Relaxed surfaces of CsAlTa4Te4 (P4/m)

Miller indices refer to the conventional cell with roughly a = 16.2 Å, c = 4.8 Å. A slab's termination, or an adsorbate's site, needn't be the most stable one. Unless it was free, the lattice is the bulk crystal's, which may come from another functional.

A (110) slab (8 Al, 8 Cs, 32 Ta and 32 Te atoms), relaxed in r2SCAN+rVV10 with the first 40 atoms held:
80
Lattice="9.7024 0 0 0 22.1697 0 0 0 27.4743" pbc="T T F"
Te 0 18.61 11.929
Te 4.851 18.61 11.929
Ta 0 9.501 12.027
Ta 4.851 9.501 12.027
Ta 0 12.795 12.153
Ta 4.851 12.795 12.153
Te 2.426 3.807 12.555
Te 7.277 3.807 12.555
Ta 2.426 20.086 12.652
Ta 7.277 20.086 12.652
Ta 0 2.224 13.023
Ta 4.851 2.224 13.023
Te 0 7.107 13.609
Te 4.851 7.107 13.609
Ta 2.426 8.735 13.632
Ta 7.277 8.735 13.632
Al 1.214 0 13.737
Al 3.637 0 13.737
Al 6.065 0 13.737
Al 8.488 0 13.737
Al 1.213 11.085 13.737
Al 3.638 11.085 13.737
Al 6.064 11.085 13.737
Al 8.49 11.085 13.737
Ta 2.426 13.435 13.842
Ta 7.277 13.435 13.842
Te 0 15.063 13.866
Te 4.851 15.063 13.866
Ta 0 19.946 14.451
Ta 4.851 19.946 14.451
Ta 2.426 2.083 14.822
Ta 7.277 2.083 14.822
Te 2.426 18.362 14.919
Te 7.277 18.362 14.919
Ta 0 9.375 15.321
Ta 4.851 9.375 15.321
Ta 0 12.669 15.447
Ta 4.851 12.669 15.447
Te 0 3.56 15.545
Te 4.851 3.56 15.545
Cs 4.851 18.6 8.418
Cs 0 14.806 8.541
Te 0 11.239 9.737
Te 4.851 11.246 9.755
Te 2.419 20.96 9.923
Te 7.283 20.96 9.923
Te 0 1.8 10.18
Te 4.851 1.808 10.181
Cs 0 5.541 10.215
Cs 4.851 5.546 10.215
Te 2.422 8.393 10.785
Te 7.281 8.393 10.785
Te 2.448 14.04 11.061
Te 7.255 14.04 11.061
Ta 2.432 11.188 11.39
Ta 7.27 11.188 11.39
Ta 0 21.446 11.512
Ta 4.851 21.457 11.512
Ta 2.426 1.077 11.654
Ta 7.277 1.077 11.654
Ta 2.426 21.093 15.82
Ta 7.277 21.093 15.82
Ta 0 0.723 15.962
Ta 4.851 0.713 15.962
Ta 2.432 10.981 16.084
Ta 7.27 10.981 16.084
Te 2.448 8.13 16.413
Te 7.255 8.13 16.413
Te 2.422 13.777 16.689
Te 7.281 13.777 16.689
Cs 0 16.629 17.26
Cs 4.851 16.624 17.259
Te 0 20.37 17.294
Te 4.851 20.361 17.294
Te 2.419 1.209 17.552
Te 7.283 1.209 17.552
Te 0 10.931 17.738
Te 4.851 10.924 17.719
Cs 0 7.364 18.933
Cs 4.851 3.57 19.056

A (001) slab (12 Al, 12 Cs, 48 Ta and 48 Te atoms), relaxed in r2SCAN+rVV10 with the first 56 atoms held:
120
Lattice="15.6764 0 0 0 15.6764 0 0 0 30.9336" pbc="T T F"
Te 3.995 0.195 13.041
Ta 13.94 1.587 13.041
Ta 1.587 1.736 13.041
Te 15.481 3.995 13.041
Te 9.694 4.31 13.041
Ta 7.132 5.598 13.041
Te 4.31 5.982 13.041
Ta 10.078 7.132 13.041
Ta 5.598 8.544 13.041
Te 11.366 9.694 13.041
Ta 8.544 10.078 13.041
Te 5.982 11.366 13.041
Te 0.195 11.681 13.041
Ta 14.089 13.94 13.041
Ta 1.736 14.089 13.041
Te 11.681 15.481 13.041
Al 0 0 14.254
Al 7.838 7.838 14.253
Ta 2.329 0.089 15.467
Cs 9.319 1.474 15.467
Ta 15.587 2.329 15.467
Te 12.773 2.722 15.467
Te 2.722 2.904 15.467
Te 6.599 4.042 15.467
Ta 8.906 5.761 15.467
Cs 1.474 6.357 15.467
Te 11.634 6.599 15.467
Ta 5.761 6.771 15.467
Ta 9.916 8.906 15.467
Te 4.042 9.077 15.467
Cs 14.202 9.319 15.467
Ta 6.771 9.916 15.467
Te 9.077 11.634 15.467
Te 12.954 12.773 15.467
Te 2.904 12.954 15.467
Ta 0.089 13.347 15.467
Cs 6.357 14.202 15.467
Ta 13.347 15.587 15.467
Al 0 0 16.68
Al 7.838 7.838 16.681
Te 3.995 0.195 17.892
Ta 13.94 1.587 17.892
Ta 1.587 1.736 17.892
Te 15.481 3.995 17.892
Te 9.694 4.31 17.892
Ta 7.132 5.598 17.892
Te 4.31 5.982 17.892
Ta 10.078 7.132 17.892
Ta 5.598 8.544 17.892
Te 11.366 9.694 17.892
Ta 8.544 10.078 17.892
Te 5.982 11.366 17.892
Te 0.195 11.681 17.892
Ta 14.089 13.94 17.892
Ta 1.736 14.089 17.892
Te 11.681 15.481 17.892
Te 3.789 0.107 7.842
Te 15.569 3.789 7.842
Te 0.107 11.887 7.842
Te 11.887 15.569 7.842
Ta 13.921 1.656 8.476
Ta 1.656 1.756 8.476
Ta 14.02 13.921 8.476
Ta 1.756 14.02 8.476
Al 0 0 9.195
Al 7.838 7.838 9.29
Cs 9.403 1.448 10.332
Cs 1.448 6.274 10.332
Cs 14.228 9.403 10.332
Cs 6.274 14.228 10.332
Ta 2.291 0.063 10.613
Ta 15.613 2.291 10.613
Te 6.681 4.074 10.618
Te 11.602 6.681 10.618
Te 4.074 8.996 10.618
Te 8.996 11.602 10.618
Ta 0.063 13.385 10.613
Ta 13.385 15.613 10.613
Te 12.756 2.808 10.682
Te 2.808 2.92 10.682
Ta 8.91 5.848 10.716
Ta 5.848 6.766 10.716
Ta 9.828 8.91 10.716
Ta 6.766 9.828 10.716
Te 12.868 12.756 10.682
Te 2.92 12.868 10.682
Al 0 0 11.821
Al 7.838 7.838 11.867
Al 0 0 19.062
Al 7.838 7.838 19.111
Ta 2.247 0.069 20.229
Ta 15.608 2.247 20.229
Te 6.574 3.974 20.249
Te 11.702 6.574 20.249
Te 3.974 9.102 20.249
Te 9.102 11.702 20.249
Ta 0.069 13.43 20.229
Ta 13.43 15.608 20.229
Te 12.842 2.705 20.321
Te 2.705 2.834 20.321
Ta 8.888 5.797 20.316
Ta 5.797 6.788 20.316
Ta 9.88 8.888 20.316
Ta 6.788 9.88 20.316
Te 12.971 12.842 20.321
Te 2.834 12.971 20.321
Cs 9.433 1.577 20.618
Cs 1.577 6.243 20.618
Cs 14.099 9.433 20.618
Cs 6.243 14.099 20.618
Al 0 0 21.654
Al 7.838 7.838 21.731
Ta 7.115 5.533 22.452
Ta 10.144 7.115 22.452
Ta 5.533 8.562 22.452
Ta 8.562 10.144 22.452
Te 9.586 4.485 23.103
Te 4.485 6.091 23.103
Te 11.192 9.586 23.103
Te 6.091 11.192 23.103

A (121) slab (20 Al, 20 Cs, 80 Ta and 80 Te atoms), relaxed in r2SCAN+rVV10 with the first 77 atoms held:
200
Lattice="16.4098 0 0 2.8683 18.2115 0 0 0 40.557" pbc="T T F"
Te 3.399 9.365 16.432
Ta 10.367 14.768 16.632
Te 10.607 9.563 16.674
Cs 5.711 12.327 16.8
Te 5.642 1.937 17.067
Ta 17.053 4.991 17.059
Ta 5.102 7.152 17.128
Te 7.402 5.464 17.3
Cs 13.205 6.943 17.289
Ta 15.209 15.609 17.344
Al 3.227 5.307 17.418
Al 12.865 14.412 17.417
Ta 2.954 2.699 17.584
Ta 12.205 16.951 17.63
Te 14.281 10.507 17.744
Ta 11.833 12.001 17.741
Ta 1.927 7.524 18.05
Te 16.851 13.365 18.08
Te 6.903 9.166 18.24
Te 9.137 12.756 18.264
Te 16.678 2.627 18.592
Te 17.312 17.249 18.568
Ta 5.244 4.269 18.782
Te 9.598 16.64 18.751
Te 9.3 1.287 19.087
Ta 14.616 18.004 19.09
Ta 4.217 9.094 19.248
Ta 14.244 13.054 19.201
Al 3.944 6.486 19.413
Al 13.583 15.593 19.414
Cs 10.376 4.851 19.543
Te 16.179 6.33 19.532
Ta 11.24 14.396 19.488
Ta 2.069 4.641 19.703
Ta 6.527 6.803 19.772
Te 17.938 9.856 19.764
Cs 4.329 17.678 20.032
Te 12.974 2.231 20.158
Ta 16.082 15.237 20.2
Te 3.772 2.428 20.399
Te 4.833 11.724 20.421
Ta 11.802 17.127 20.621
Te 12.041 11.921 20.663
Cs 7.145 14.685 20.789
Ta 2.077 7.35 21.048
Te 7.076 4.296 21.057
Ta 6.536 9.511 21.117
Te 8.836 7.822 21.289
Cs 14.639 9.301 21.278
Ta 16.643 17.967 21.333
Al 4.661 7.666 21.408
Al 14.3 16.771 21.406
Ta 10.77 1.098 21.619
Ta 4.388 5.058 21.573
Te 15.715 12.866 21.734
Ta 13.267 14.36 21.73
Ta 3.361 9.883 22.039
Te 18.285 15.724 22.07
Te 8.337 11.525 22.229
Te 10.571 15.115 22.253
Te 15.878 1.396 22.557
Te 1.702 4.986 22.581
Te 8.164 0.787 22.74
Ta 6.678 6.628 22.771
Ta 13.182 2.151 23.08
Te 10.734 3.645 23.076
Ta 5.651 11.453 23.237
Ta 15.678 15.412 23.191
Al 5.378 8.845 23.402
Al 15.018 17.951 23.403
Cs 11.81 7.209 23.532
Te 17.613 8.688 23.521
Ta 12.674 16.755 23.477
Ta 3.503 7 23.693
Ta 7.962 9.161 23.761
Te 2.963 12.215 23.753
Cs 2.894 1.825 24.021
Te 11.481 13.401 8.194
Al 9.997 9.67 9.317
Ta 12.304 11.034 9.428
Ta 9.433 12.253 9.719
Te 13.918 8.799 10.066
Te 4.005 4.488 10.3
Te 14.454 12.54 10.577
Te 6.83 11.842 10.763
Ta 11.738 13.283 11.115
Te 9.264 14.744 11.09
Cs 7.436 0.081 11.285
Al 1.035 1.713 11.299
Ta 1.395 4.34 11.347
Ta 11.397 8.467 11.25
Al 10.745 10.913 11.448
Ta 8.514 9.694 11.542
Cs 16.592 16.794 11.553
Ta 3.591 2.172 11.845
Te 15.11 5.092 11.766
Ta 13.255 10.564 12.235
Te 12.968 15.807 12.182
Te 1.929 6.939 12.41
Te 9.237 7.191 12.581
Cs 4.067 9.988 12.606
Ta 8.944 12.412 12.661
Te 7.056 17.852 13.031
Ta 15.731 2.681 13.082
Ta 3.667 4.794 13.141
Cs 11.799 4.599 13.156
Te 5.935 3.075 13.27
Ta 13.778 13.283 13.324
Al 11.444 12.074 13.439
Al 1.805 2.979 13.459
Ta 1.577 0.459 13.574
Ta 10.765 14.611 13.619
Te 12.876 8.16 13.69
Ta 10.423 9.65 13.71
Ta 16.894 5.153 14.066
Te 15.418 11.069 14.092
Te 7.704 10.36 14.212
Te 5.463 6.846 14.264
Te 15.297 0.289 14.554
Te 15.903 14.862 14.592
Ta 3.803 1.914 14.781
Te 8.179 14.28 14.781
Ta 13.185 15.648 15.107
Te 10.728 17.138 15.078
Ta 2.767 6.743 15.237
Ta 12.814 10.696 15.206
Al 2.516 4.137 15.435
Al 12.153 13.244 15.424
Te 14.73 3.925 15.492
Ta 9.801 12.021 15.492
Cs 8.913 2.483 15.553
Ta 0.637 2.283 15.713
Ta 5.1 4.445 15.77
Te 16.498 7.509 15.791
Cs 2.858 15.289 16.008
Ta 14.651 12.876 16.213
Te 14.406 18.09 16.17
Te 2.322 0.054 16.343
Te 14.454 4.602 24.011
Ta 17.503 17.592 24.191
Te 5.203 4.801 24.406
Te 6.29 14.104 24.365
Ta 10.391 1.281 24.622
Te 13.479 14.292 24.666
Cs 8.602 17.131 24.93
Ta 3.501 9.711 25.034
Te 8.51 6.661 25.066
Ta 7.97 11.854 25.106
Ta 15.199 2.092 25.318
Te 10.313 10.169 25.304
Cs 16.076 11.693 25.251
Al 12.885 0.936 25.403
Al 6.088 10.027 25.395
Ta 12.259 3.441 25.598
Ta 5.817 7.418 25.575
Ta 14.71 16.747 25.717
Te 17.143 15.211 25.756
Ta 4.812 12.258 26.006
Te 3.367 17.984 25.982
Te 9.821 13.866 26.075
Te 12.008 17.512 26.291
Te 3.133 7.351 26.596
Te 9.555 3.152 26.695
Ta 14.615 4.429 26.749
Te 0.912 3.806 26.834
Ta 8.101 9.022 26.764
Ta 7.095 13.792 27.182
Ta 17.117 17.819 27.155
Te 12.433 6.058 27.296
Al 6.804 11.232 27.389
Ta 11.316 0.951 27.459
Al 13.692 2.229 27.547
Te 2.632 11.12 27.513
Te 4.353 14.639 27.612
Ta 4.931 9.409 27.68
Ta 9.345 11.54 27.748
Ta 16.095 1.557 27.911
Cs 13.223 9.783 27.886
Cs 4.513 4.202 28.149
Ta 11.714 3.575 28.338
Te 6.622 7.208 28.403
Te 14.917 16.579 28.641
Te 7.9 16.522 28.735
Ta 9.349 14.142 28.766
Ta 4.982 12.127 28.994
Te 9.938 8.961 29.059
Ta 13.237 0.724 29.505
Ta 7.238 9.853 29.527
Al 7.577 12.532 29.521
Cs 17.675 14.2 29.636
Te 11.6 12.809 29.688
Ta 6.143 14.589 29.697
Te 18.647 17.943 29.955
Cs 11.547 17.14 30.167
Te 10.936 1.957 30.437
Te 4.532 9.696 30.557
Ta 9.461 11.239 30.554
Ta 6.27 11.619 31.464
Te 4.463 13.703 31.695
Te 8.19 10.124 32.704

A (121) slab (20 Al, 20 Cs, 80 Ta and 80 Te atoms), relaxed in r2SCAN+rVV10 with the first 77 atoms held:
200
Lattice="16.4098 0 0 2.8683 18.2115 0 0 0 40.557" pbc="T T F"
Te 3.399 9.365 16.432
Ta 10.367 14.768 16.632
Te 10.607 9.563 16.674
Cs 5.711 12.327 16.8
Te 5.642 1.937 17.067
Ta 17.053 4.991 17.059
Ta 5.102 7.152 17.128
Te 7.402 5.464 17.3
Cs 13.205 6.943 17.289
Ta 15.209 15.609 17.344
Al 3.227 5.307 17.418
Al 12.865 14.412 17.417
Ta 2.954 2.699 17.584
Ta 12.205 16.951 17.63
Te 14.281 10.507 17.744
Ta 11.833 12.001 17.741
Ta 1.927 7.524 18.05
Te 16.851 13.365 18.08
Te 6.903 9.166 18.24
Te 9.137 12.756 18.264
Te 16.678 2.627 18.592
Te 17.312 17.249 18.568
Ta 5.244 4.269 18.782
Te 9.598 16.64 18.751
Te 9.3 1.287 19.087
Ta 14.616 18.004 19.09
Ta 4.217 9.094 19.248
Ta 14.244 13.054 19.201
Al 3.944 6.486 19.413
Al 13.583 15.593 19.414
Cs 10.376 4.851 19.543
Te 16.179 6.33 19.532
Ta 11.24 14.396 19.488
Ta 2.069 4.641 19.703
Ta 6.527 6.803 19.772
Te 17.938 9.856 19.764
Cs 4.329 17.678 20.032
Te 12.974 2.231 20.158
Ta 16.082 15.237 20.2
Te 3.772 2.428 20.399
Te 4.833 11.724 20.421
Ta 11.802 17.127 20.621
Te 12.041 11.921 20.663
Cs 7.145 14.685 20.789
Ta 2.077 7.35 21.048
Te 7.076 4.296 21.057
Ta 6.536 9.511 21.117
Te 8.836 7.822 21.289
Cs 14.639 9.301 21.278
Ta 16.643 17.967 21.333
Al 4.661 7.666 21.408
Al 14.3 16.771 21.406
Ta 10.77 1.098 21.619
Ta 4.388 5.058 21.573
Te 15.715 12.866 21.734
Ta 13.267 14.36 21.73
Ta 3.361 9.883 22.039
Te 18.285 15.724 22.07
Te 8.337 11.525 22.229
Te 10.571 15.115 22.253
Te 15.878 1.396 22.557
Te 1.702 4.986 22.581
Te 8.164 0.787 22.74
Ta 6.678 6.628 22.771
Ta 13.182 2.151 23.08
Te 10.734 3.645 23.076
Ta 5.651 11.453 23.237
Ta 15.678 15.412 23.191
Al 5.378 8.845 23.402
Al 15.018 17.951 23.403
Cs 11.81 7.209 23.532
Te 17.613 8.688 23.521
Ta 12.674 16.755 23.477
Ta 3.503 7 23.693
Ta 7.962 9.161 23.761
Te 2.963 12.215 23.753
Cs 2.894 1.825 24.021
Te 11.474 13.363 8.213
Al 9.995 9.658 9.318
Ta 12.329 10.996 9.445
Ta 9.405 12.242 9.735
Te 13.945 8.768 10.045
Te 3.991 4.468 10.289
Te 14.448 12.54 10.574
Te 6.8 11.832 10.751
Ta 11.738 13.284 11.122
Te 9.266 14.739 11.085
Ta 11.442 8.468 11.239
Cs 7.433 0.073 11.294
Al 1.027 1.704 11.298
Ta 1.39 4.344 11.346
Al 10.741 10.903 11.446
Ta 8.495 9.712 11.545
Cs 16.591 16.773 11.537
Ta 3.593 2.162 11.847
Te 15.104 5.072 11.761
Ta 13.224 10.56 12.226
Te 12.962 15.789 12.186
Te 1.922 6.937 12.406
Te 9.257 7.212 12.569
Cs 4.045 9.99 12.626
Ta 8.954 12.393 12.65
Te 7.042 17.846 13.026
Ta 15.72 2.668 13.091
Ta 3.655 4.785 13.146
Cs 11.789 4.594 13.15
Te 5.932 3.07 13.267
Ta 13.781 13.271 13.327
Al 11.442 12.072 13.438
Al 1.798 2.971 13.454
Ta 1.564 0.45 13.581
Ta 10.758 14.603 13.626
Te 12.872 8.154 13.699
Ta 10.428 9.656 13.725
Ta 16.897 5.145 14.07
Te 15.429 11.06 14.087
Te 7.704 10.351 14.218
Te 5.46 6.841 14.257
Te 15.289 0.277 14.552
Te 15.9 14.862 14.591
Ta 3.793 1.92 14.784
Te 8.167 14.28 14.78
Ta 13.185 15.651 15.11
Te 10.728 17.138 15.077
Ta 2.766 6.733 15.24
Ta 12.818 10.697 15.203
Al 2.511 4.134 15.435
Al 12.152 13.244 15.424
Te 14.723 3.921 15.492
Ta 9.802 12.026 15.49
Cs 8.909 2.486 15.555
Ta 0.643 2.288 15.707
Ta 5.091 4.445 15.77
Te 16.496 7.506 15.788
Cs 2.858 15.281 16.012
Ta 14.649 12.873 16.21
Te 14.405 18.089 16.168
Te 2.319 0.047 16.343
Te 14.455 4.606 24.011
Ta 17.501 17.593 24.191
Te 5.206 4.803 24.413
Te 6.293 14.12 24.365
Ta 10.395 1.278 24.623
Te 13.48 14.291 24.671
Cs 8.617 17.151 24.922
Ta 3.512 9.712 25.034
Te 8.515 6.67 25.078
Ta 7.971 11.856 25.1
Ta 15.199 2.097 25.318
Te 10.329 10.182 25.347
Cs 16.083 11.693 25.259
Al 12.886 0.937 25.401
Al 6.092 10.031 25.385
Ta 12.261 3.442 25.597
Ta 5.818 7.435 25.569
Ta 14.714 16.751 25.718
Te 17.146 15.213 25.764
Ta 4.816 12.257 26.003
Te 3.37 17.989 25.984
Te 9.824 13.869 26.072
Te 12.012 17.513 26.305
Te 3.138 7.362 26.607
Te 9.558 3.154 26.7
Ta 14.615 4.436 26.746
Te 0.912 3.815 26.836
Ta 8.104 9.041 26.76
Ta 7.09 13.809 27.158
Ta 17.121 17.823 27.155
Te 12.436 6.067 27.304
Al 6.807 11.255 27.361
Ta 11.323 0.954 27.462
Al 13.695 2.232 27.544
Te 2.64 11.139 27.556
Te 4.35 14.648 27.607
Ta 4.934 9.437 27.672
Ta 9.343 11.566 27.767
Ta 16.101 1.562 27.909
Cs 13.198 9.785 27.965
Cs 4.522 4.216 28.138
Ta 11.717 3.58 28.337
Te 6.625 7.233 28.407
Te 14.928 16.582 28.648
Ta 9.334 14.194 28.736
Te 7.908 16.579 28.751
Ta 5.004 12.147 28.997
Te 9.911 9.011 29.186
Ta 13.245 0.728 29.507
Ta 7.22 9.864 29.475
Al 7.569 12.554 29.478
Te 11.521 12.825 29.728
Cs 17.702 14.22 29.674
Ta 6.146 14.629 29.668
Te 18.659 17.96 29.964
Cs 11.575 17.141 30.201
Te 10.95 1.967 30.444
Te 4.62 9.726 30.639
Ta 9.37 11.295 30.676
Ta 6.403 11.654 31.512
Te 4.548 13.713 31.701
Te 8.411 10.909 33.183

A (201) slab (12 Al, 12 Cs, 48 Ta and 48 Te atoms), relaxed in r2SCAN+rVV10 with the first 74 atoms held:
120
Lattice="15.6764 0 0 0 18.436 0 0 0 32.281" pbc="T T F"
Ta 10.078 9.894 12.622
Te 2.722 5.022 12.785
Te 12.773 4.868 12.88
Ta 15.587 4.534 13.087
Ta 1.736 18.363 13.086
Te 4.31 8.916 13.227
Ta 6.771 13.537 13.219
Ta 14.089 18.236 13.164
Al 0 1.915 13.281
Al 7.838 11.132 13.28
Ta 7.132 8.59 13.429
Cs 9.319 3.806 13.537
Cs 14.202 13.03 13.533
Te 4.042 12.825 13.661
Ta 9.916 12.679 13.751
Te 9.694 7.495 14.107
Ta 2.329 2.629 14.266
Te 15.481 7.227 14.273
Ta 13.347 2.477 14.36
Te 0.195 16.315 14.353
Te 5.982 16.048 14.518
Ta 5.761 10.863 14.875
Te 11.634 10.718 14.965
Cs 6.357 1.3 15.088
Cs 1.474 10.512 15.092
Ta 8.544 14.952 15.196
Al 0 3.191 15.344
Al 7.838 12.41 15.345
Ta 8.906 10.005 15.406
Te 11.366 14.626 15.398
Ta 0.089 0.573 15.538
Ta 13.94 5.179 15.54
Ta 1.587 5.306 15.461
Te 2.904 0.239 15.745
Te 12.954 0.084 15.841
Ta 5.598 13.648 16.004
Te 3.995 3.996 16.272
Te 6.599 8.543 16.31
Te 9.077 17.552 16.44
Te 11.681 3.663 16.478
Ta 10.078 12.447 16.747
Te 2.722 7.575 16.91
Te 12.773 7.421 17.005
Ta 1.736 2.48 17.211
Ta 15.587 7.087 17.212
Ta 14.089 2.353 17.289
Ta 6.771 16.091 17.345
Al 0 4.468 17.407
Te 4.31 11.469 17.352
Al 7.838 13.685 17.405
Ta 7.132 11.143 17.554
Cs 9.319 6.36 17.662
Cs 14.202 15.583 17.658
Te 4.042 15.378 17.786
Ta 9.916 15.232 17.876
Te 9.694 10.048 18.232
Ta 2.329 5.182 18.391
Te 15.481 9.78 18.398
Te 0.195 0.433 18.478
Ta 13.347 5.03 18.485
Te 5.982 0.165 18.644
Ta 5.761 13.416 19
Te 11.634 13.271 19.09
Cs 6.357 3.853 19.213
Cs 1.474 13.065 19.217
Ta 8.544 17.505 19.321
Al 0 5.744 19.469
Ta 8.906 12.558 19.531
Al 7.838 14.963 19.47
Te 11.366 17.179 19.523
Ta 1.587 7.859 19.587
Ta 0.089 3.126 19.663
Ta 13.94 7.733 19.665
Te 2.904 2.792 19.87
Te 9.001 12.394 8.23
Al 7.844 8.498 9.063
Ta 6.793 10.951 9.203
Te 4.086 10.181 9.573
Ta 9.845 10.155 9.708
Te 15.529 4.16 9.948
Te 5.975 13.433 10.359
Cs 1.188 7.812 10.634
Cs 6.509 17.062 10.673
Te 11.611 8.235 10.816
Ta 5.84 8.356 10.836
Ta 8.535 12.387 11.073
Al 7.842 9.865 11.247
Te 11.357 12.047 11.247
Ta 8.928 7.572 11.323
Ta 13.887 2.719 11.639
Ta 1.652 2.833 11.565
Te 3.828 1.143 11.739
Te 11.875 0.868 11.906
Ta 5.603 11.07 11.885
Te 6.675 6.014 12.159
Te 9.08 15.018 12.346
Te 12.932 2.624 19.941
Ta 5.634 16.146 19.897
Te 3.987 6.572 20.42
Te 6.574 11.014 20.423
Te 11.687 6.276 20.644
Ta 10.099 14.962 20.626
Te 2.675 10.112 21.059
Te 12.829 9.941 21.179
Ta 1.735 5.051 21.329
Ta 15.596 9.53 21.302
Ta 14.091 4.931 21.41
Al 0.012 7.01 21.503
Ta 7.088 13.501 21.451
Te 4.494 14.374 21.714
Cs 14.095 18.289 22.002
Cs 9.348 9.183 22.147
Ta 2.276 7.686 22.446
Te 0.185 3.049 22.62
Ta 13.444 7.523 22.563
Te 9.55 13.101 22.612
Ta 0.111 5.703 23.685
Al 0.024 8.369 23.703
Te 2.904 5.397 23.94
Te 13.034 5.201 24.083

A (201) slab (20 Al, 20 Cs, 80 Ta and 80 Te atoms), relaxed in r2SCAN+rVV10 with the first 74 atoms held:
200
Lattice="15.6764 0 0 0 18.436 0 0 0 40.5311" pbc="T T F"
Ta 10.078 12.447 16.747
Te 2.722 7.575 16.91
Te 12.773 7.421 17.005
Ta 1.736 2.48 17.211
Ta 15.587 7.087 17.212
Ta 14.089 2.353 17.289
Ta 6.771 16.091 17.345
Al 0 4.468 17.407
Te 4.31 11.469 17.352
Al 7.838 13.685 17.405
Ta 7.132 11.143 17.554
Cs 9.319 6.36 17.662
Cs 14.202 15.583 17.658
Te 4.042 15.378 17.786
Ta 9.916 15.232 17.876
Te 9.694 10.048 18.232
Ta 2.329 5.182 18.391
Te 15.481 9.78 18.398
Te 0.195 0.433 18.478
Ta 13.347 5.03 18.485
Te 5.982 0.165 18.644
Ta 5.761 13.416 19
Te 11.634 13.271 19.09
Cs 6.357 3.853 19.213
Cs 1.474 13.065 19.217
Ta 8.544 17.505 19.321
Al 0 5.744 19.469
Ta 8.906 12.558 19.531
Al 7.838 14.963 19.47
Te 11.366 17.179 19.523
Ta 1.587 7.859 19.587
Ta 0.089 3.126 19.663
Ta 13.94 7.733 19.665
Te 2.904 2.792 19.87
Te 12.954 2.637 19.966
Ta 5.598 16.201 20.129
Te 3.995 6.549 20.397
Te 6.599 11.097 20.435
Te 9.077 1.669 20.565
Te 11.681 6.217 20.603
Ta 10.078 15 20.872
Te 2.722 10.128 21.035
Te 12.773 9.974 21.13
Ta 1.736 5.033 21.336
Ta 15.587 9.64 21.337
Ta 14.089 4.906 21.414
Ta 6.771 0.208 21.47
Al 0 7.021 21.532
Te 4.31 14.022 21.477
Al 7.838 16.238 21.53
Ta 7.132 13.696 21.679
Cs 9.319 8.913 21.787
Cs 14.202 18.136 21.784
Te 4.042 17.931 21.911
Ta 9.916 17.785 22.001
Te 9.694 12.601 22.357
Ta 2.329 7.735 22.516
Te 15.481 12.333 22.523
Te 0.195 2.986 22.603
Ta 13.347 7.583 22.61
Te 5.982 2.718 22.769
Ta 5.761 15.969 23.125
Te 11.634 15.824 23.215
Cs 6.357 6.406 23.339
Cs 1.474 15.618 23.342
Ta 8.544 1.623 23.446
Te 11.366 1.296 23.648
Al 0 8.297 23.594
Al 7.838 17.516 23.595
Ta 1.587 10.412 23.712
Ta 8.906 15.111 23.656
Ta 0.089 5.679 23.789
Ta 13.94 10.286 23.79
Te 2.904 5.345 23.995
Te 8.893 12.324 8.195
Al 7.802 8.427 9.081
Ta 6.721 10.872 9.219
Te 4.042 10.066 9.614
Ta 9.784 10.118 9.681
Te 15.568 4.178 9.921
Te 5.888 13.354 10.358
Cs 1.141 7.772 10.646
Cs 6.364 16.994 10.674
Te 11.593 8.233 10.771
Ta 5.825 8.269 10.882
Ta 8.463 12.338 11.068
Te 11.279 12.028 11.17
Ta 8.94 7.536 11.336
Al 7.81 9.815 11.265
Ta 13.929 2.754 11.632
Ta 1.664 2.872 11.576
Te 3.845 1.176 11.936
Ta 5.574 11.003 11.922
Te 11.899 0.912 12.025
Te 6.727 5.951 12.201
Te 9.018 14.982 12.309
Ta 10.054 9.888 12.614
Te 2.787 5.058 12.805
Te 12.778 4.923 12.871
Al 0.02 1.747 13.117
Ta 15.621 4.449 13.104
Te 4.319 8.803 13.248
Cs 14.081 13.125 13.155
Ta 6.723 13.494 13.202
Cs 9.439 3.601 13.321
Al 7.817 11.107 13.303
Ta 1.805 18.426 13.407
Ta 7.155 8.557 13.464
Ta 14.029 18.319 13.461
Ta 9.893 12.662 13.716
Te 4.005 12.783 13.702
Te 9.732 7.468 14.082
Te 0.166 16.285 14.096
Te 15.505 7.196 14.24
Ta 2.304 2.59 14.295
Ta 13.402 2.459 14.359
Te 5.958 16.031 14.478
Ta 5.749 10.823 14.892
Cs 6.334 1.278 14.993
Te 11.654 10.757 14.954
Cs 1.441 10.474 15.078
Ta 8.526 14.946 15.184
Al 0.007 3.164 15.344
Al 7.83 12.404 15.346
Ta 8.92 9.994 15.408
Te 11.361 14.623 15.362
Ta 0.083 0.585 15.546
Ta 13.962 5.156 15.536
Ta 1.586 5.276 15.469
Te 12.882 0.09 15.942
Te 2.947 0.209 15.888
Ta 5.593 13.641 16.007
Te 4.018 3.983 16.272
Te 11.666 3.665 16.445
Te 6.619 8.535 16.357
Te 9.064 17.546 16.428
Te 12.948 5.2 24.092
Ta 5.619 0.328 24.261
Te 3.992 9.085 24.526
Te 9.146 4.247 24.583
Te 6.593 13.668 24.572
Te 11.683 8.794 24.742
Ta 10.06 17.549 24.997
Te 2.748 12.664 25.145
Te 12.791 12.529 25.282
Ta 1.728 7.574 25.447
Ta 14.086 7.464 25.542
Ta 15.613 12.199 25.48
Ta 6.825 2.75 25.591
Te 4.288 16.617 25.624
Al 7.847 0.374 25.658
Al 0.009 9.568 25.655
Ta 7.128 16.283 25.802
Cs 14.157 2.318 25.925
Te 4.002 2.098 25.966
Cs 9.215 11.423 25.996
Ta 9.9 1.877 26.124
Te 9.675 15.144 26.516
Ta 2.37 10.267 26.638
Te 0.168 5.534 26.749
Ta 13.363 10.152 26.763
Te 15.563 14.907 26.757
Ta 5.809 0.152 27.235
Ta 8.597 4.098 27.272
Te 6.175 5.423 27.33
Te 11.701 18.29 27.303
Al 0.037 10.831 27.709
Ta 8.887 17.707 27.754
Cs 1.651 18.237 27.843
Al 7.863 1.767 27.878
Ta 0.097 8.216 27.931
Ta 1.648 12.92 27.853
Ta 14.015 12.837 27.955
Ta 5.583 2.818 28.101
Te 11.254 3.903 28.069
Te 2.918 7.832 28.056
Te 12.942 7.744 28.212
Te 4.055 11.603 28.67
Te 6.56 16.169 28.669
Ta 10.156 1.488 28.884
Te 11.751 11.404 28.948
Te 2.784 15.132 29.365
Te 12.929 15.044 29.523
Ta 1.772 10.097 29.557
Ta 0.017 14.597 29.618
Ta 7.131 0.209 29.716
Ta 14.145 10.019 29.676
Al 0.085 12.072 29.771
Te 4.529 1.104 29.995
Cs 14.13 4.962 30.27
Cs 5.668 8.431 30.302
Cs 9.391 14.281 30.297
Ta 2.367 12.703 30.712
Te 0.229 8.109 30.88
Ta 13.535 12.606 30.866
Te 9.58 18.099 30.87
Ta 0.181 10.747 31.948
Al 0.136 13.406 32
Te 2.988 10.394 32.2
Te 13.106 10.274 32.37
